Relaxed structures: P63/mmc Li3As(0001) on F-43m AlSb(111)B

4 cells of Li3As(0001) on 4 of AlSb(111)B, with [2-1-10] along [10-1]; the film is strained by +0.3% and +0.3% in the plane and +0.2% along its normal. The learned potential PET-MAD placed the film on the substrate, for up to three pairs of terminations. DFT then relaxed up to 6 Å on each side of the interface, with the rest of the substrate held and the rest of the film rigid, and the same atoms of each slab alone.

The interface (28 Al, 24 As, 72 Li and 28 Sb atoms), relaxed in r2SCAN+rVV10:
152
Lattice="8.7189 0 0 4.3594 7.5508 0 0 0 60.48" pbc="T T F"
Sb 2.45 3.615 7.45
Sb 4.366 0.295 7.452
Al 8.725 2.696 7.494
Sb 6.287 3.62 7.452
Al 6.704 6.192 7.491
Al 10.739 6.187 7.498
Sb 4.363 7.543 7.585
Al 4.37 0.004 10.138
Al 2.187 3.78 10.136
Al 6.548 3.781 10.137
Al 0.009 0.005 10.293
Sb 2.207 1.273 11.101
Sb 6.532 1.274 11.101
Sb 4.367 5.019 11.1
Sb 8.728 5.04 11.078
Al 2.18 1.258 13.755
Al 6.539 1.258 13.755
Al 4.359 5.034 13.755
Al 8.719 5.034 13.755
Sb 4.359 2.517 14.645
Sb 8.719 2.517 14.645
Sb 6.539 6.292 14.645
Sb 10.899 6.292 14.645
Al 4.359 2.517 17.315
Al 8.719 2.517 17.315
Al 6.539 6.292 17.315
Al 10.899 6.292 17.315
Sb 0 0 18.205
Sb 4.359 0 18.205
Sb 2.18 3.775 18.205
Sb 6.539 3.775 18.205
Al 0 0 20.874
Al 4.359 0 20.874
Al 2.18 3.775 20.874
Al 6.539 3.775 20.874
Sb 2.18 1.258 21.764
Sb 6.539 1.258 21.764
Sb 4.359 5.034 21.764
Sb 8.719 5.034 21.764
Al 2.18 1.258 24.434
Al 6.539 1.258 24.434
Al 4.359 5.034 24.434
Al 8.719 5.034 24.434
Sb 4.359 2.516 25.316
Sb 8.72 2.516 25.318
Sb 6.539 6.294 25.316
Sb 10.899 6.293 25.299
Al 10.899 6.284 27.941
Al 4.31 2.483 27.973
Al 8.763 2.487 27.977
Al 6.538 6.345 27.973
Sb 6.537 3.775 28.861
Sb 10.9 3.783 29.024
Sb 8.739 7.536 29.021
Sb 13.061 7.54 29.021
Li 10.913 6.246 30.728
Li 3.993 2.274 30.874
Li 9.09 2.28 30.884
Li 6.536 6.791 30.853
Al 6.54 3.788 31.553
Li 2.184 3.777 32.111
Li 8.751 7.527 32.124
Li 13.052 7.533 32.13
As 2.187 1.251 32.586
As 6.551 1.457 32.574
As 4.523 4.942 32.582
As 8.568 4.932 32.582
Li 4.233 2.437 33.679
Li 8.862 2.439 33.685
Li 10.913 6.262 33.708
Li 6.548 6.435 33.669
Li 6.543 3.764 34.043
Li 2.19 1.244 35.143
Li 6.548 1.209 35.155
Li 4.337 5.045 35.165
Li 8.76 5.046 35.163
As 4.371 2.506 36.434
As 8.731 2.506 36.434
Li 2.191 3.764 36.434
Li 6.551 3.764 36.434
As 6.551 6.281 36.434
As 10.91 6.281 36.434
Li 4.371 7.54 36.434
Li 8.731 7.54 36.434
Li 2.191 1.248 37.72
Li 6.551 1.248 37.72
Li 4.371 5.023 37.72
Li 8.731 5.023 37.72
Li 4.371 2.506 39.027
Li 8.731 2.506 39.027
Li 6.551 6.281 39.027
Li 10.91 6.281 39.027
As 2.191 1.248 40.314
As 6.551 1.248 40.314
Li 2.191 3.764 40.314
Li 6.551 3.764 40.314
As 4.371 5.023 40.314
As 8.731 5.023 40.314
Li 4.371 7.54 40.314
Li 8.731 7.54 40.314
Li 4.371 2.506 41.6
Li 8.731 2.506 41.6
Li 6.551 6.281 41.6
Li 10.91 6.281 41.6
Li 2.191 1.248 42.908
Li 6.551 1.248 42.908
Li 4.371 5.023 42.908
Li 8.731 5.023 42.908
As 4.371 2.506 44.194
As 8.731 2.506 44.194
Li 2.191 3.764 44.194
Li 6.551 3.764 44.194
As 6.551 6.281 44.194
As 10.91 6.281 44.194
Li 4.371 7.54 44.194
Li 8.731 7.54 44.194
Li 2.191 1.248 45.481
Li 6.551 1.248 45.481
Li 4.371 5.023 45.481
Li 8.731 5.023 45.481
Li 4.371 2.506 46.788
Li 8.731 2.506 46.788
Li 6.551 6.281 46.788
Li 10.91 6.281 46.788
As 2.191 1.248 48.074
As 6.551 1.248 48.074
Li 2.191 3.764 48.074
Li 6.551 3.764 48.074
As 4.371 5.023 48.074
As 8.731 5.023 48.074
Li 4.371 7.54 48.074
Li 8.731 7.54 48.074
Li 4.367 2.506 49.354
Li 8.727 2.506 49.354
Li 6.547 6.282 49.354
Li 10.906 6.282 49.354
Li 2.188 1.245 50.613
Li 6.547 1.245 50.613
Li 4.368 5.021 50.613
Li 8.727 5.021 50.613
Li 2.191 3.763 51.844
Li 6.55 3.763 51.844
Li 4.37 7.539 51.844
Li 8.73 7.539 51.844
As 4.372 2.506 51.961
As 8.731 2.506 51.961
As 6.551 6.281 51.961
As 10.911 6.281 51.961
Li 2.193 1.248 53.105
Li 6.552 1.248 53.105
Li 4.372 5.023 53.105
Li 8.732 5.023 53.105

The strained slab of P63/mmc Li3As(0001) alone (24 As and 72 Li atoms), relaxed in r2SCAN+rVV10:
96
Lattice="8.7189 0 0 4.3594 7.5508 0 0 0 35.84" pbc="T T F"
Li 4.365 2.492 7.069
Li 8.725 2.492 7.069
Li 6.545 6.267 7.069
Li 10.905 6.267 7.069
As 2.188 1.232 8.212
As 6.548 1.232 8.212
As 4.368 5.007 8.212
As 8.728 5.007 8.212
Li 2.188 3.751 8.33
Li 6.548 3.751 8.33
Li 4.368 7.527 8.33
Li 8.728 7.527 8.33
Li 4.369 2.495 9.56
Li 8.729 2.495 9.56
Li 6.549 6.27 9.56
Li 10.908 6.27 9.56
Li 2.188 1.237 10.82
Li 6.548 1.237 10.82
Li 4.368 5.013 10.82
Li 8.727 5.013 10.82
As 4.367 2.498 12.1
As 8.726 2.498 12.1
Li 2.187 3.756 12.1
Li 6.546 3.756 12.1
As 6.546 6.273 12.1
As 10.906 6.273 12.1
Li 4.367 7.532 12.1
Li 8.726 7.532 12.1
Li 2.187 1.239 13.386
Li 6.546 1.239 13.386
Li 4.367 5.015 13.386
Li 8.726 5.015 13.386
Li 4.367 2.498 14.693
Li 8.726 2.498 14.693
Li 6.546 6.273 14.693
Li 10.906 6.273 14.693
As 2.187 1.239 15.98
As 6.546 1.239 15.98
Li 2.187 3.756 15.98
Li 6.546 3.756 15.98
As 4.367 5.015 15.98
As 8.726 5.015 15.98
Li 4.367 7.532 15.98
Li 8.726 7.532 15.98
Li 4.367 2.498 17.266
Li 8.726 2.498 17.266
Li 6.546 6.273 17.266
Li 10.906 6.273 17.266
Li 2.187 1.239 18.573
Li 6.546 1.239 18.573
Li 4.367 5.015 18.573
Li 8.726 5.015 18.573
As 4.367 2.498 19.86
As 8.726 2.498 19.86
Li 2.187 3.756 19.86
Li 6.546 3.756 19.86
As 6.546 6.273 19.86
As 10.906 6.273 19.86
Li 4.367 7.532 19.86
Li 8.726 7.532 19.86
Li 2.187 1.239 21.146
Li 6.546 1.239 21.146
Li 4.367 5.015 21.146
Li 8.726 5.015 21.146
Li 4.367 2.498 22.454
Li 8.726 2.498 22.454
Li 6.546 6.273 22.454
Li 10.906 6.273 22.454
As 2.187 1.239 23.74
As 6.546 1.239 23.74
Li 2.187 3.756 23.74
Li 6.546 3.756 23.74
As 4.367 5.015 23.74
As 8.726 5.015 23.74
Li 4.367 7.532 23.74
Li 8.726 7.532 23.74
Li 4.363 2.498 25.02
Li 8.722 2.498 25.02
Li 6.542 6.274 25.02
Li 10.902 6.274 25.02
Li 2.184 1.237 26.279
Li 6.543 1.237 26.279
Li 4.363 5.013 26.279
Li 8.723 5.013 26.279
Li 2.186 3.755 27.51
Li 6.546 3.755 27.51
Li 4.366 7.531 27.51
Li 8.725 7.531 27.51
As 4.367 2.498 27.627
As 8.726 2.498 27.627
As 6.547 6.273 27.627
As 10.906 6.273 27.627
Li 2.188 1.239 28.771
Li 6.548 1.239 28.771
Li 4.368 5.015 28.771
Li 8.727 5.015 28.771

The interface (28 Al, 24 As, 72 Li and 28 Sb atoms), relaxed in r2SCAN+rVV10:
152
Lattice="8.7189 0 0 4.3594 7.5508 0 0 0 61.44" pbc="T T F"
Sb 10.893 6.286 6.636
Al 10.906 4.044 8.331
Al 8.959 7.416 8.332
Al 12.836 7.406 8.321
Sb 2.177 1.254 8.856
Al 6.551 3.777 9.262
Sb 6.549 1.226 9.552
Sb 4.338 5.048 9.553
Sb 8.759 5.053 9.556
Al 2.179 1.258 11.82
Al 6.539 1.267 12.189
Al 4.367 5.029 12.19
Al 8.71 5.029 12.192
Sb 4.359 2.517 12.971
Sb 8.719 2.517 12.971
Sb 6.539 6.292 12.971
Sb 10.899 6.292 12.971
Al 4.359 2.517 15.64
Al 8.719 2.517 15.64
Al 6.539 6.292 15.64
Al 10.899 6.292 15.64
Sb 0 0 16.53
Sb 4.359 0 16.53
Sb 2.18 3.775 16.53
Sb 6.539 3.775 16.53
Al 0 0 19.2
Al 4.359 0 19.2
Al 2.18 3.775 19.2
Al 6.539 3.775 19.2
Sb 2.18 1.258 20.09
Sb 6.539 1.258 20.09
Sb 4.359 5.034 20.09
Sb 8.719 5.034 20.09
Al 2.18 1.258 22.759
Al 6.539 1.258 22.759
Al 4.359 5.034 22.759
Al 8.719 5.034 22.759
Sb 4.359 2.517 23.649
Sb 8.719 2.517 23.649
Sb 6.539 6.292 23.649
Sb 10.899 6.292 23.649
Al 4.372 2.519 26.328
Al 8.713 2.521 26.326
Al 6.544 6.278 26.326
Al 10.9 6.289 26.291
Sb 0.009 0 27.189
Sb 4.358 0.001 27.199
Sb 2.185 3.767 27.197
Sb 6.544 3.773 27.215
Al 10.906 4.681 29.688
Al 9.513 7.091 29.689
Al 12.301 7.093 29.676
Al 6.54 3.767 29.873
Sb 6.557 1.344 31.058
Sb 4.452 4.992 31.058
Sb 8.639 4.978 31.062
Li 10.878 3.791 32.815
Li 8.745 7.496 32.818
Li 12.978 7.479 32.813
Li 6.506 3.733 32.985
Li 6.538 1.233 34.1
Li 4.354 5.013 34.094
Li 8.725 5.015 34.097
Li 2.178 1.234 34.241
As 4.326 2.476 34.335
As 8.718 2.483 34.311
As 6.529 6.273 34.311
As 10.885 6.263 34.355
Li 10.876 3.759 35.532
Li 8.712 7.505 35.533
Li 13.03 7.498 35.525
Li 6.497 3.73 35.576
Li 4.329 2.475 36.898
Li 8.7 2.476 36.894
Li 6.515 6.259 36.896
Li 10.873 6.253 36.925
Li 2.152 1.218 38.187
Li 6.512 1.218 38.187
As 6.512 3.735 38.187
As 10.871 3.735 38.187
Li 4.332 4.994 38.187
Li 8.691 4.994 38.187
As 8.691 7.51 38.187
As 13.051 7.51 38.187
Li 4.332 2.477 39.473
Li 8.691 2.477 39.473
Li 6.512 6.252 39.473
Li 10.871 6.252 39.473
Li 6.512 3.735 40.781
Li 10.871 3.735 40.781
Li 8.691 7.51 40.781
Li 13.051 7.51 40.781
Li 2.152 1.218 42.067
Li 6.512 1.218 42.067
As 4.332 2.477 42.067
As 8.691 2.477 42.067
Li 4.332 4.994 42.067
Li 8.691 4.994 42.067
As 6.512 6.252 42.067
As 10.871 6.252 42.067
Li 6.512 3.735 43.354
Li 10.871 3.735 43.354
Li 8.691 7.51 43.354
Li 13.051 7.51 43.354
Li 4.332 2.477 44.661
Li 8.691 2.477 44.661
Li 6.512 6.252 44.661
Li 10.871 6.252 44.661
Li 2.152 1.218 45.947
Li 6.512 1.218 45.947
As 6.512 3.735 45.947
As 10.871 3.735 45.947
Li 4.332 4.994 45.947
Li 8.691 4.994 45.947
As 8.691 7.51 45.947
As 13.051 7.51 45.947
Li 4.332 2.477 47.234
Li 8.691 2.477 47.234
Li 6.512 6.252 47.234
Li 10.871 6.252 47.234
Li 6.512 3.735 48.541
Li 10.871 3.735 48.541
Li 8.691 7.51 48.541
Li 13.051 7.51 48.541
Li 2.152 1.218 49.828
Li 6.512 1.218 49.828
As 4.332 2.477 49.828
As 8.691 2.477 49.828
Li 4.332 4.994 49.828
Li 8.691 4.994 49.828
As 6.512 6.252 49.828
As 10.871 6.252 49.828
Li 6.508 3.735 51.108
Li 10.867 3.735 51.108
Li 8.687 7.511 51.108
Li 13.047 7.511 51.108
Li 4.329 2.474 52.367
Li 8.688 2.474 52.367
Li 6.508 6.25 52.367
Li 10.868 6.25 52.367
Li 2.151 1.217 53.597
Li 6.511 1.217 53.597
Li 4.331 4.992 53.597
Li 8.691 4.992 53.597
As 6.512 3.735 53.714
As 10.871 3.735 53.714
As 8.692 7.51 53.714
As 13.051 7.51 53.714
Li 4.333 2.477 54.858
Li 8.693 2.477 54.858
Li 6.513 6.252 54.858
Li 10.873 6.252 54.858
